Relaxed structures from a DFT study of the fcc Au(111) / fcc Rh(111) junction

They can include metastable forms and reference structures, such as a clean host or a free molecule. Learned potentials proposed many of the starting structures, and made any amorphous part.

The stack (Au65Rh80), relaxed in r2SCAN under constraints:
145
Lattice="10.6327 0 0 -5.3164 9.2082 0 0 0 34" pbc="T T F"
Au 6.134 0.236 6.5
Au 3.272 0.944 6.5
Au 0.409 1.653 6.5
Au 8.179 2.361 6.5
Au 5.316 3.069 6.5
Au 2.454 3.778 6.5
Au -0.409 4.486 6.5
Au 7.361 5.194 6.5
Au 4.498 5.903 6.5
Au 1.636 6.611 6.5
Au -1.227 7.319 6.5
Au -4.09 8.028 6.5
Au 3.681 8.736 6.5
Au 1.636 0.472 8.842
Au 9.406 1.181 8.842
Au 6.543 1.889 8.842
Au 3.681 2.597 8.842
Au 0.818 3.306 8.842
Au -2.045 4.014 8.842
Au 5.725 4.722 8.842
Au 2.863 5.43 8.842
Au 0 6.139 8.842
Au -2.863 6.847 8.842
Au 4.907 7.555 8.842
Au 2.045 8.264 8.842
Au -0.818 8.972 8.842
Au 7.741 0.714 11.173
Au 4.889 1.429 11.196
Au 2.032 2.121 11.195
Au -0.836 2.812 11.167
Au 6.92 3.566 11.169
Au 4.055 4.264 11.178
Au 1.225 4.947 11.174
Au -1.62 5.679 11.168
Au 6.134 6.395 11.173
Au 3.261 7.089 11.173
Au 0.418 7.814 11.179
Au -2.455 8.508 11.195
Au 5.31 9.188 11.177
Au 0.346 1.539 13.518
Au 8.079 2.381 13.483
Au 5.211 3.175 13.521
Au -0.405 4.416 13.481
Au 7.393 5.263 13.483
Au 4.511 5.959 13.519
Au 1.641 6.564 13.519
Au -1.122 7.349 13.519
Au 3.6 8.747 13.52
Au 6.126 0.306 13.587
Au 3.251 0.95 13.552
Au 2.37 3.762 13.586
Au -4.065 7.993 13.585
Au -2.07 4.02 15.759
Au 1.72 0.245 15.924
Au 8.802 1.137 15.935
Au 6.214 2.366 15.946
Au 3.4 2.622 15.923
Au 0.536 2.808 15.947
Au 5.948 5.254 15.934
Au 3.112 5.414 15.92
Au 0.304 5.665 15.934
Au -2.327 6.883 15.945
Au 4.763 7.81 15.921
Au 1.862 8.04 15.921
Au -0.697 9.189 15.923
Rh -0.713 1.739 18.342
Rh 1.92 1.735 18.289
Rh 4.592 1.703 18.288
Rh 7.269 1.705 18.346
Rh 3.245 4.014 18.331
Rh 5.912 3.981 18.341
Rh 0.578 4.051 18.347
Rh -3.424 6.293 18.347
Rh -0.776 6.33 18.342
Rh 1.897 6.33 18.285
Rh 4.577 6.295 18.285
Rh -4.725 8.62 18.331
Rh -2.088 8.613 18.288
Rh 0.587 8.624 18.33
Rh 3.267 8.633 18.285
Rh -2.07 4.017 18.404
Rh 1.914 0.187 20.49
Rh 4.568 0.176 20.49
Rh 7.238 0.17 20.495
Rh 9.893 0.181 20.494
Rh 0.599 2.491 20.502
Rh 3.251 2.479 20.49
Rh 5.904 2.466 20.502
Rh 8.569 2.477 20.523
Rh -0.742 4.794 20.523
Rh 1.921 4.794 20.496
Rh 4.573 4.781 20.494
Rh 7.224 4.778 20.523
Rh -2.086 7.092 20.501
Rh 0.584 7.088 20.494
Rh 3.244 7.086 20.47
Rh 5.891 7.086 20.495
Rh 3.246 0.947 22.712
Rh 5.904 0.941 22.715
Rh 8.565 0.943 22.714
Rh 0.591 0.95 22.715
Rh 4.577 3.246 22.714
Rh 7.233 3.244 22.72
Rh -0.737 3.251 22.72
Rh 1.923 3.252 22.715
Rh -2.074 5.554 22.72
Rh 0.591 5.555 22.714
Rh 3.248 5.551 22.709
Rh 5.9 5.552 22.714
Rh -3.405 7.857 22.715
Rh -0.745 7.854 22.714
Rh 1.916 7.851 22.709
Rh 4.574 7.855 22.71
Rh -0.741 1.714 24.905
Rh 1.917 1.714 24.905
Rh 4.575 1.714 24.905
Rh 7.233 1.714 24.905
Rh -2.071 4.016 24.905
Rh 0.588 4.016 24.905
Rh 3.246 4.016 24.905
Rh 5.904 4.016 24.905
Rh -3.4 6.318 24.905
Rh -0.741 6.318 24.905
Rh 1.917 6.318 24.905
Rh 4.575 6.318 24.905
Rh -4.729 8.62 24.905
Rh -2.071 8.62 24.905
Rh 0.588 8.62 24.905
Rh 3.246 8.62 24.905
Rh 1.917 0.179 27.112
Rh 4.575 0.179 27.112
Rh 7.233 0.179 27.112
Rh 9.891 0.179 27.112
Rh 0.588 2.482 27.112
Rh 3.246 2.482 27.112
Rh 5.904 2.482 27.112
Rh 8.562 2.482 27.112
Rh -0.741 4.784 27.112
Rh 1.917 4.784 27.112
Rh 4.575 4.784 27.112
Rh 7.233 4.784 27.112
Rh -2.071 7.086 27.112
Rh 0.588 7.086 27.112
Rh 3.246 7.086 27.112
Rh 5.904 7.086 27.112

The stack (Au65Rh80), relaxed in r2SCAN under constraints:
145
Lattice="10.6327 0 0 -5.3164 9.2082 0 0 0 34" pbc="T T F"
Au 6.134 0.236 6.5
Au 3.272 0.944 6.5
Au 0.409 1.653 6.5
Au 8.179 2.361 6.5
Au 5.316 3.069 6.5
Au 2.454 3.778 6.5
Au -0.409 4.486 6.5
Au 7.361 5.194 6.5
Au 4.498 5.903 6.5
Au 1.636 6.611 6.5
Au -1.227 7.319 6.5
Au -4.09 8.028 6.5
Au 3.681 8.736 6.5
Au 1.636 0.472 8.842
Au 9.406 1.181 8.842
Au 6.543 1.889 8.842
Au 3.681 2.597 8.842
Au 0.818 3.306 8.842
Au -2.045 4.014 8.842
Au 5.725 4.722 8.842
Au 2.863 5.43 8.842
Au 0 6.139 8.842
Au -2.863 6.847 8.842
Au 4.907 7.555 8.842
Au 2.045 8.264 8.842
Au -0.818 8.972 8.842
Au 7.737 0.734 11.169
Au 4.873 1.43 11.178
Au 2.043 2.112 11.174
Au -0.801 2.847 11.168
Au 6.952 3.563 11.173
Au 4.078 4.256 11.173
Au 1.235 4.981 11.179
Au -1.636 5.676 11.195
Au 6.128 6.355 11.177
Au 3.241 7.09 11.173
Au 0.39 7.805 11.197
Au -2.467 8.495 11.195
Au 5.297 9.185 11.168
Au 6.028 0.342 13.525
Au 0.414 1.578 13.48
Au 8.214 2.433 13.483
Au 5.33 3.127 13.516
Au 2.458 3.728 13.515
Au -0.304 4.518 13.522
Au 4.415 5.916 13.515
Au -4.15 7.912 13.52
Au 3.576 8.758 13.483
Au 3.188 0.922 13.587
Au 7.391 5.163 13.584
Au 1.621 6.685 13.588
Au -1.247 7.325 13.557
Au 9.381 1.185 15.758
Au 6.763 2.412 15.927
Au 3.92 2.577 15.908
Au 1.116 2.836 15.927
Au 5.585 4.97 15.909
Au 2.681 5.214 15.909
Au 0.124 6.366 15.936
Au -2.771 6.607 15.936
Au 4.308 7.512 15.928
Au -1.114 8.993 15.937
Au -1.498 4.048 15.954
Au 1.706 8.75 15.957
Au -3.969 9.169 15.957
Rh 1.402 1.221 18.346
Rh 4.067 1.187 18.332
Rh 6.735 1.153 18.345
Rh 0.048 3.492 18.345
Rh 2.722 3.497 18.287
Rh 5.393 3.465 18.287
Rh 8.024 3.46 18.346
Rh -1.268 5.775 18.288
Rh 1.41 5.785 18.331
Rh 4.084 5.794 18.287
Rh 6.721 5.786 18.332
Rh -2.581 8.111 18.289
Rh 0.098 8.08 18.289
Rh 2.774 8.075 18.346
Rh 5.416 8.111 18.346
Rh 9.383 1.182 18.402
Rh 0.089 0.42 20.522
Rh 2.739 0.42 20.496
Rh 5.392 0.406 20.495
Rh 8.055 0.406 20.522
Rh -1.256 2.722 20.521
Rh 1.409 2.734 20.506
Rh 4.063 2.721 20.49
Rh 6.713 2.708 20.506
Rh -2.58 5.017 20.496
Rh 0.076 5.028 20.494
Rh 2.745 5.023 20.49
Rh 5.398 5.012 20.49
Rh -3.895 7.322 20.495
Rh -1.248 7.321 20.471
Rh 1.415 7.319 20.496
Rh 4.084 7.313 20.505
Rh 5.389 1.946 22.718
Rh 8.05 1.948 22.72
Rh 0.08 1.954 22.72
Rh 2.736 1.954 22.716
Rh 6.722 4.248 22.716
Rh -1.252 4.256 22.714
Rh 1.409 4.259 22.717
Rh 4.067 4.252 22.714
Rh 5.402 6.55 22.718
Rh -2.578 6.552 22.71
Rh 0.081 6.556 22.709
Rh 2.742 6.553 22.716
Rh -3.903 8.856 22.714
Rh -1.251 8.856 22.709
Rh 1.407 8.852 22.714
Rh 4.071 8.853 22.72
Rh 1.409 1.183 24.905
Rh 4.067 1.183 24.905
Rh 6.725 1.183 24.905
Rh 9.384 1.183 24.905
Rh 0.08 3.485 24.905
Rh 2.738 3.485 24.905
Rh 5.396 3.485 24.905
Rh 8.055 3.485 24.905
Rh -1.249 5.787 24.905
Rh 1.409 5.787 24.905
Rh 4.067 5.787 24.905
Rh 6.725 5.787 24.905
Rh -2.578 8.089 24.905
Rh 0.08 8.089 24.905
Rh 2.738 8.089 24.905
Rh 5.396 8.089 24.905
Rh 0.08 0.415 27.113
Rh 2.738 0.415 27.113
Rh 5.396 0.415 27.113
Rh 8.055 0.415 27.113
Rh -1.249 2.717 27.113
Rh 1.409 2.717 27.113
Rh 4.067 2.717 27.113
Rh 6.725 2.717 27.113
Rh -2.578 5.019 27.113
Rh 0.08 5.019 27.113
Rh 2.738 5.019 27.113
Rh 5.396 5.019 27.113
Rh -3.907 7.321 27.113
Rh -1.249 7.321 27.113
Rh 1.409 7.321 27.113
Rh 4.067 7.321 27.113

The stack (Au65Rh80), relaxed in r2SCAN under constraints:
145
Lattice="10.6327 0 0 -5.3164 9.2082 0 0 0 34" pbc="T T F"
Au 6.134 0.236 6.5
Au 3.272 0.944 6.5
Au 0.409 1.653 6.5
Au 8.179 2.361 6.5
Au 5.316 3.069 6.5
Au 2.454 3.778 6.5
Au -0.409 4.486 6.5
Au 7.361 5.194 6.5
Au 4.498 5.903 6.5
Au 1.636 6.611 6.5
Au -1.227 7.319 6.5
Au -4.09 8.028 6.5
Au 3.681 8.736 6.5
Au 1.636 0.472 8.842
Au 9.406 1.181 8.842
Au 6.543 1.889 8.842
Au 3.681 2.597 8.842
Au 0.818 3.306 8.842
Au -2.045 4.014 8.842
Au 5.725 4.722 8.842
Au 2.863 5.43 8.842
Au 0 6.139 8.842
Au -2.863 6.847 8.842
Au 4.907 7.555 8.842
Au 2.045 8.264 8.842
Au -0.818 8.972 8.842
Au 10.612 0.015 11.197
Au 7.759 0.705 11.192
Au 4.889 1.398 11.166
Au 2.013 2.155 11.168
Au -0.853 2.852 11.174
Au 6.948 3.534 11.173
Au 4.105 4.267 11.172
Au 1.224 4.984 11.173
Au -1.65 5.678 11.174
Au 6.139 6.401 11.179
Au 3.268 7.094 11.199
Au 0.4 7.775 11.178
Au -2.489 8.509 11.174
Au 6.077 0.13 13.516
Au 3.17 0.973 13.48
Au 0.303 1.766 13.517
Au 5.318 2.995 13.484
Au 2.481 3.858 13.483
Au -0.405 4.551 13.515
Au 7.356 5.152 13.515
Au 4.598 5.943 13.525
Au -1.314 7.344 13.516
Au 8.099 2.35 13.578
Au 1.656 6.585 13.588
Au -4.107 8.114 13.594
Au 3.656 8.75 13.559
Au 3.63 2.608 15.757
Au 9.078 1.213 15.937
Au 1.02 3.849 15.927
Au -1.824 4.004 15.907
Au 6.002 4.254 15.928
Au -0.161 6.403 15.911
Au -3.069 6.63 15.91
Au 5.013 7.796 15.937
Au 2.119 8.034 15.936
Au -1.46 8.935 15.933
Au 1.264 0.98 15.962
Au 6.221 1.379 15.959
Au 3.395 5.475 15.955
Rh 2.337 0.298 18.347
Rh 4.979 0.333 18.346
Rh 7.615 0.333 18.289
Rh 10.294 0.302 18.29
Rh 0.982 2.585 18.345
Rh 8.947 2.617 18.331
Rh 6.282 2.65 18.344
Rh -0.359 4.896 18.287
Rh 2.272 4.892 18.345
Rh 4.929 4.922 18.343
Rh 7.603 4.926 18.287
Rh -1.668 7.224 18.287
Rh 0.969 7.217 18.332
Rh 3.613 7.206 18.288
Rh 6.291 7.215 18.332
Rh 3.631 2.613 18.401
Rh -0.36 1.836 20.495
Rh 2.303 1.837 20.521
Rh 4.969 1.851 20.521
Rh 7.619 1.85 20.495
Rh 0.961 4.138 20.505
Rh -1.689 4.151 20.49
Rh 3.625 4.152 20.52
Rh 6.29 4.164 20.505
Rh -0.354 6.442 20.49
Rh 2.3 6.447 20.496
Rh -3.007 6.453 20.49
Rh 4.956 6.458 20.494
Rh -4.338 8.75 20.496
Rh -1.669 8.744 20.506
Rh 0.985 8.752 20.495
Rh 3.632 8.751 20.471
Rh 0.97 1.074 22.713
Rh 3.634 1.075 22.719
Rh 6.293 1.078 22.713
Rh 8.945 1.078 22.708
Rh -0.363 3.377 22.716
Rh 2.297 3.378 22.719
Rh 4.96 3.385 22.719
Rh 7.616 3.384 22.715
Rh -1.686 5.682 22.713
Rh 0.969 5.679 22.715
Rh 3.628 5.686 22.713
Rh 6.289 5.689 22.716
Rh -3.011 7.983 22.715
Rh -0.351 7.98 22.717
Rh 2.302 7.983 22.709
Rh 4.96 7.986 22.708
Rh 2.301 0.311 24.904
Rh 4.959 0.311 24.904
Rh 7.618 0.311 24.904
Rh 10.276 0.311 24.904
Rh 0.972 2.613 24.904
Rh 3.63 2.613 24.904
Rh 6.289 2.613 24.904
Rh 8.947 2.613 24.904
Rh -0.357 4.915 24.904
Rh 2.301 4.915 24.904
Rh 4.959 4.915 24.904
Rh 7.618 4.915 24.904
Rh -1.686 7.217 24.904
Rh 0.972 7.217 24.904
Rh 3.63 7.217 24.904
Rh 6.289 7.217 24.904
Rh -0.357 1.845 27.111
Rh 2.301 1.845 27.111
Rh 4.959 1.845 27.111
Rh 7.618 1.845 27.111
Rh -1.686 4.147 27.111
Rh 0.972 4.147 27.111
Rh 3.63 4.147 27.111
Rh 6.289 4.147 27.111
Rh -3.015 6.449 27.111
Rh -0.357 6.449 27.111
Rh 2.301 6.449 27.111
Rh 4.959 6.449 27.111
Rh -4.344 8.751 27.111
Rh -1.686 8.751 27.111
Rh 0.972 8.751 27.111
Rh 3.63 8.751 27.111

The stack (Au65Rh80), relaxed in r2SCAN under constraints:
145
Lattice="10.6327 0 0 -5.3164 9.2082 0 0 0 34" pbc="T T F"
Au 6.134 0.236 6.5
Au 3.272 0.944 6.5
Au 0.409 1.653 6.5
Au 8.179 2.361 6.5
Au 5.316 3.069 6.5
Au 2.454 3.778 6.5
Au -0.409 4.486 6.5
Au 7.361 5.194 6.5
Au 4.498 5.903 6.5
Au 1.636 6.611 6.5
Au -1.227 7.319 6.5
Au -4.09 8.028 6.5
Au 3.681 8.736 6.5
Au 1.636 0.472 8.842
Au 9.406 1.181 8.842
Au 6.543 1.889 8.842
Au 3.681 2.597 8.842
Au 0.818 3.306 8.842
Au -2.045 4.014 8.842
Au 5.725 4.722 8.842
Au 2.863 5.43 8.842
Au 0 6.139 8.842
Au -2.863 6.847 8.842
Au 4.907 7.555 8.842
Au 2.045 8.264 8.842
Au -0.818 8.972 8.842
Au 7.756 0.71 11.163
Au 4.886 1.448 11.173
Au 2.055 2.133 11.184
Au -0.807 2.839 11.176
Au 6.947 3.559 11.166
Au 4.066 4.281 11.186
Au 1.199 4.947 11.188
Au -1.637 5.67 11.191
Au 6.114 6.377 11.187
Au 3.241 7.067 11.178
Au 0.383 7.802 11.171
Au -2.471 8.517 11.186
Au 5.304 9.203 11.168
Au 6.087 0.309 13.495
Au 0.468 1.595 13.517
Au 8.205 2.354 13.485
Au 5.3 3.189 13.519
Au 7.371 5.199 13.526
Au 1.499 6.577 13.525
Au -1.269 7.368 13.53
Au -4.14 8.011 13.53
Au 3.61 8.697 13.494
Au 3.303 0.964 13.595
Au 2.425 3.792 13.571
Au -0.468 4.43 13.61
Au 4.44 5.963 13.606
Au 7.738 0.713 15.784
Au -1.497 5.908 15.941
Au 6.231 6.118 15.941
Au -2.766 8.524 15.937
Au 5.162 1.963 15.983
Au 2.308 2.108 15.961
Au -0.516 2.322 15.984
Au 7.539 3.595 15.953
Au 3.936 4.509 15.96
Au 1.043 4.721 15.959
Au 2.644 7.056 15.98
Au 0.039 8.295 15.954
Au 5.025 8.661 15.952
Rh 1.085 3.02 18.314
Rh 3.764 2.993 18.314
Rh -2.901 5.308 18.314
Rh 2.447 5.326 18.312
Rh -4.212 7.635 18.313
Rh -1.541 7.608 18.312
Rh -0.235 0.736 18.369
Rh 2.432 0.708 18.358
Rh 5.097 0.678 18.367
Rh 7.749 0.711 18.427
Rh -1.587 3.025 18.369
Rh 6.403 2.993 18.37
Rh -0.228 5.317 18.357
Rh 5.092 5.315 18.359
Rh 1.13 7.612 18.368
Rh 3.788 7.639 18.367
Rh 1.105 1.487 20.52
Rh 3.759 1.475 20.52
Rh 6.41 1.474 20.546
Rh 9.077 1.487 20.546
Rh -0.232 3.783 20.521
Rh 2.429 3.781 20.496
Rh 5.078 3.78 20.52
Rh 7.733 3.788 20.53
Rh -1.563 6.08 20.515
Rh 1.105 6.075 20.519
Rh 3.761 6.085 20.52
Rh 6.416 6.089 20.515
Rh -2.882 8.382 20.515
Rh -0.229 8.37 20.529
Rh 2.436 8.38 20.545
Rh 5.1 8.393 20.529
Rh -0.225 2.249 22.739
Rh 2.432 2.246 22.734
Rh 5.084 2.246 22.739
Rh 7.744 2.248 22.744
Rh -1.56 4.549 22.741
Rh 1.101 4.546 22.734
Rh 3.759 4.549 22.734
Rh 6.412 4.552 22.742
Rh -0.228 6.843 22.742
Rh 2.433 6.846 22.739
Rh -2.886 6.85 22.739
Rh 5.091 6.853 22.741
Rh -1.556 9.148 22.74
Rh 1.101 9.148 22.744
Rh -4.209 9.155 22.742
Rh 3.763 9.154 22.744
Rh -0.229 0.711 24.93
Rh 2.43 0.711 24.93
Rh 5.088 0.711 24.93
Rh 7.746 0.711 24.93
Rh -1.558 3.013 24.93
Rh 1.101 3.013 24.93
Rh 3.759 3.013 24.93
Rh 6.417 3.013 24.93
Rh -2.887 5.315 24.93
Rh -0.228 5.315 24.93
Rh 2.43 5.315 24.93
Rh 5.088 5.315 24.93
Rh -4.216 7.617 24.93
Rh -1.558 7.617 24.93
Rh 1.101 7.617 24.93
Rh 3.759 7.617 24.93
Rh 1.101 1.478 27.138
Rh 3.759 1.478 27.138
Rh 6.417 1.478 27.138
Rh 9.075 1.478 27.138
Rh -0.229 3.78 27.138
Rh 2.43 3.78 27.138
Rh 5.088 3.78 27.138
Rh 7.746 3.78 27.138
Rh -1.558 6.082 27.138
Rh 1.101 6.082 27.138
Rh 3.759 6.082 27.138
Rh 6.417 6.082 27.138
Rh -2.887 8.384 27.138
Rh -0.228 8.384 27.138
Rh 2.43 8.384 27.138
Rh 5.088 8.384 27.138

The stack (Au64Rh80), relaxed in r2SCAN under constraints:
144
Lattice="10.6327 0 0 -5.3164 9.2082 0 0 0 34" pbc="T T F"
Au 6.134 0.236 6.5
Au 3.272 0.944 6.5
Au 0.409 1.653 6.5
Au 8.179 2.361 6.5
Au 5.316 3.069 6.5
Au 2.454 3.778 6.5
Au -0.409 4.486 6.5
Au 7.361 5.194 6.5
Au 4.498 5.903 6.5
Au 1.636 6.611 6.5
Au -1.227 7.319 6.5
Au -4.09 8.028 6.5
Au 3.681 8.736 6.5
Au 1.636 0.472 8.842
Au 9.406 1.181 8.842
Au 6.543 1.889 8.842
Au 3.681 2.597 8.842
Au 0.818 3.306 8.842
Au -2.045 4.014 8.842
Au 5.725 4.722 8.842
Au 2.863 5.43 8.842
Au 0 6.139 8.842
Au -2.863 6.847 8.842
Au 4.907 7.555 8.842
Au 2.045 8.264 8.842
Au -0.818 8.972 8.842
Au 7.749 0.739 11.169
Au 4.895 1.445 11.183
Au 2.018 2.113 11.183
Au -0.853 2.814 11.189
Au 6.931 3.578 11.189
Au 4.043 4.266 11.169
Au 1.204 4.935 11.168
Au -1.609 5.664 11.188
Au 6.156 6.379 11.168
Au 3.264 7.087 11.16
Au 0.433 7.823 11.168
Au -2.438 8.497 11.182
Au 5.316 9.173 11.168
Au 3.258 0.948 13.511
Au 0.322 1.504 13.501
Au 5.202 3.213 13.505
Au 4.54 5.977 13.484
Au 1.657 6.533 13.483
Au -1.07 7.342 13.5
Au 3.58 8.75 13.485
Au 6.14 0.349 13.557
Au 8.071 2.455 13.562
Au 2.335 3.742 13.56
Au -0.456 4.367 13.561
Au 7.469 5.239 13.558
Au -4.022 7.967 13.555
Au 1.726 0.264 15.861
Au 8.83 1.147 15.878
Au 6.295 2.406 15.872
Au 3.437 2.616 15.861
Au 0.48 2.844 15.871
Au 5.968 5.235 15.88
Au 3.113 5.405 15.853
Au 0.306 5.668 15.879
Au -2.306 6.8 15.871
Au 4.791 7.796 15.854
Au 1.882 8.054 15.852
Au -0.696 9.168 15.861
Rh 1.94 1.737 18.207
Rh 4.617 1.695 18.205
Rh -2.048 4.012 18.23
Rh 1.916 6.329 18.211
Rh 4.596 6.288 18.211
Rh -2.073 8.606 18.206
Rh 0.607 8.618 18.249
Rh 3.29 8.629 18.21
Rh -0.685 1.742 18.255
Rh 7.295 1.7 18.255
Rh 3.267 4.011 18.251
Rh 5.936 3.966 18.256
Rh 0.598 4.053 18.258
Rh -3.407 6.284 18.258
Rh -0.765 6.329 18.256
Rh -4.705 8.616 18.251
Rh 1.935 0.184 20.407
Rh 4.588 0.17 20.407
Rh 7.258 0.165 20.411
Rh 9.913 0.179 20.41
Rh 0.621 2.489 20.415
Rh 3.273 2.475 20.407
Rh 5.926 2.459 20.415
Rh 8.591 2.479 20.418
Rh -0.729 4.787 20.418
Rh 1.942 4.79 20.412
Rh 4.596 4.775 20.41
Rh 7.25 4.769 20.418
Rh -2.069 7.088 20.415
Rh 0.602 7.082 20.41
Rh 3.265 7.082 20.391
Rh 5.911 7.081 20.412
Rh 0.612 0.946 22.627
Rh 3.268 0.943 22.627
Rh 5.925 0.936 22.626
Rh 8.586 0.944 22.619
Rh -0.717 3.248 22.626
Rh 1.944 3.247 22.627
Rh 4.599 3.241 22.626
Rh 7.256 3.241 22.626
Rh -2.053 5.547 22.626
Rh 0.607 5.547 22.619
Rh 3.27 5.548 22.625
Rh 5.926 5.544 22.619
Rh -0.724 7.849 22.626
Rh 1.938 7.846 22.625
Rh -3.383 7.853 22.627
Rh 4.595 7.851 22.625
Rh -0.719 1.71 24.815
Rh 1.939 1.71 24.815
Rh 4.597 1.71 24.815
Rh 7.255 1.71 24.815
Rh -2.048 4.012 24.815
Rh 0.61 4.012 24.815
Rh 3.268 4.012 24.815
Rh 5.926 4.012 24.815
Rh -3.377 6.314 24.815
Rh -0.719 6.314 24.815
Rh 1.939 6.314 24.815
Rh 4.597 6.314 24.815
Rh -4.707 8.616 24.815
Rh -2.048 8.616 24.815
Rh 0.61 8.616 24.815
Rh 3.268 8.616 24.815
Rh 1.939 0.175 27.022
Rh 4.597 0.175 27.022
Rh 7.255 0.175 27.022
Rh 9.913 0.175 27.022
Rh 0.61 2.477 27.022
Rh 3.268 2.477 27.022
Rh 5.926 2.477 27.022
Rh 8.584 2.477 27.022
Rh -0.719 4.779 27.022
Rh 1.939 4.779 27.022
Rh 4.597 4.779 27.022
Rh 7.255 4.779 27.022
Rh -2.048 7.081 27.022
Rh 0.61 7.081 27.022
Rh 3.268 7.081 27.022
Rh 5.926 7.081 27.022

The stack (Au64Rh80), relaxed in r2SCAN under constraints:
144
Lattice="10.6327 0 0 -5.3164 9.2082 0 0 0 34" pbc="T T F"
Au 6.134 0.236 6.5
Au 3.272 0.944 6.5
Au 0.409 1.653 6.5
Au 8.179 2.361 6.5
Au 5.316 3.069 6.5
Au 2.454 3.778 6.5
Au -0.409 4.486 6.5
Au 7.361 5.194 6.5
Au 4.498 5.903 6.5
Au 1.636 6.611 6.5
Au -1.227 7.319 6.5
Au -4.09 8.028 6.5
Au 3.681 8.736 6.5
Au 1.636 0.472 8.842
Au 9.406 1.181 8.842
Au 6.543 1.889 8.842
Au 3.681 2.597 8.842
Au 0.818 3.306 8.842
Au -2.045 4.014 8.842
Au 5.725 4.722 8.842
Au 2.863 5.43 8.842
Au 0 6.139 8.842
Au -2.863 6.847 8.842
Au 4.907 7.555 8.842
Au 2.045 8.264 8.842
Au -0.818 8.972 8.842
Au 7.735 0.715 11.169
Au 4.886 1.414 11.199
Au 2.042 2.123 11.189
Au -0.829 2.827 11.17
Au 6.919 3.555 11.167
Au 4.045 4.266 11.165
Au 1.21 4.967 11.188
Au -1.62 5.681 11.18
Au 6.123 6.384 11.166
Au 3.242 7.09 11.175
Au 0.422 7.815 11.203
Au -2.447 8.493 11.202
Au 5.318 9.185 11.153
Au 0.363 1.537 13.482
Au 8.099 2.356 13.475
Au 5.174 3.16 13.493
Au -0.421 4.429 13.517
Au 7.357 5.237 13.47
Au 4.459 5.953 13.51
Au -1.106 7.334 13.546
Au 3.605 8.757 13.495
Au 6.157 0.296 13.649
Au 3.248 0.915 13.557
Au 2.338 3.783 13.562
Au 1.656 6.651 13.608
Au -4.099 7.964 13.556
Au -2.178 3.961 15.738
Au 1.577 0.218 15.878
Au 8.529 0.95 15.922
Au 6.064 2.283 15.916
Au 3.259 2.561 15.889
Au 0.385 2.809 15.906
Au 5.827 5.181 15.895
Au 2.981 5.429 15.893
Au 0.243 5.825 15.907
Au -2.467 6.838 15.897
Au 4.597 7.747 15.899
Au -0.711 9.045 15.902
Rh 4.46 1.613 18.233
Rh 1.784 1.662 18.236
Rh 4.441 6.219 18.237
Rh -2.217 8.535 18.226
Rh 3.118 8.536 18.228
Rh 7.134 1.612 18.305
Rh -0.851 1.657 18.267
Rh 3.11 3.941 18.279
Rh 5.779 3.897 18.294
Rh 0.443 3.985 18.302
Rh -3.556 6.212 18.296
Rh -0.909 6.252 18.297
Rh 1.768 6.257 18.251
Rh -4.857 8.543 18.279
Rh 0.48 8.522 18.279
Rh -2.204 3.934 18.366
Rh 1.782 0.106 20.433
Rh 4.437 0.092 20.439
Rh 7.106 0.085 20.447
Rh 9.759 0.1 20.44
Rh 0.46 2.41 20.443
Rh 3.118 2.398 20.436
Rh 4.439 4.7 20.446
Rh 3.112 7.004 20.426
Rh 5.757 7.006 20.446
Rh 5.768 2.384 20.453
Rh 8.435 2.392 20.474
Rh -0.878 4.714 20.477
Rh 1.788 4.708 20.455
Rh 7.088 4.698 20.475
Rh -2.222 7.014 20.453
Rh 0.45 7.004 20.451
Rh 0.454 0.868 22.658
Rh 3.115 0.864 22.656
Rh 5.771 0.859 22.667
Rh 8.431 0.86 22.668
Rh -0.872 3.169 22.672
Rh 1.788 3.17 22.665
Rh 4.442 3.164 22.668
Rh 7.099 3.162 22.671
Rh -2.208 5.473 22.672
Rh 0.457 5.473 22.669
Rh 3.115 5.469 22.665
Rh 5.766 5.471 22.667
Rh -3.539 7.777 22.669
Rh -0.879 7.772 22.669
Rh 1.783 7.769 22.662
Rh 4.441 7.774 22.663
Rh -0.875 1.632 24.858
Rh 1.783 1.632 24.858
Rh 4.441 1.632 24.858
Rh 7.099 1.632 24.858
Rh -2.204 3.934 24.858
Rh 0.454 3.934 24.858
Rh 3.112 3.934 24.858
Rh 5.77 3.934 24.858
Rh -3.533 6.236 24.858
Rh -0.875 6.236 24.858
Rh 1.783 6.236 24.858
Rh 4.441 6.236 24.858
Rh -4.863 8.538 24.858
Rh -2.204 8.538 24.858
Rh 0.454 8.538 24.858
Rh 3.112 8.538 24.858
Rh 1.783 0.098 27.065
Rh 4.441 0.098 27.065
Rh 7.099 0.098 27.065
Rh 9.758 0.098 27.065
Rh 0.454 2.4 27.065
Rh 3.112 2.4 27.065
Rh 5.77 2.4 27.065
Rh 8.428 2.4 27.065
Rh -0.875 4.702 27.065
Rh 1.783 4.702 27.065
Rh 4.441 4.702 27.065
Rh 7.099 4.702 27.065
Rh -2.204 7.004 27.065
Rh 0.454 7.004 27.065
Rh 3.112 7.004 27.065
Rh 5.77 7.004 27.065
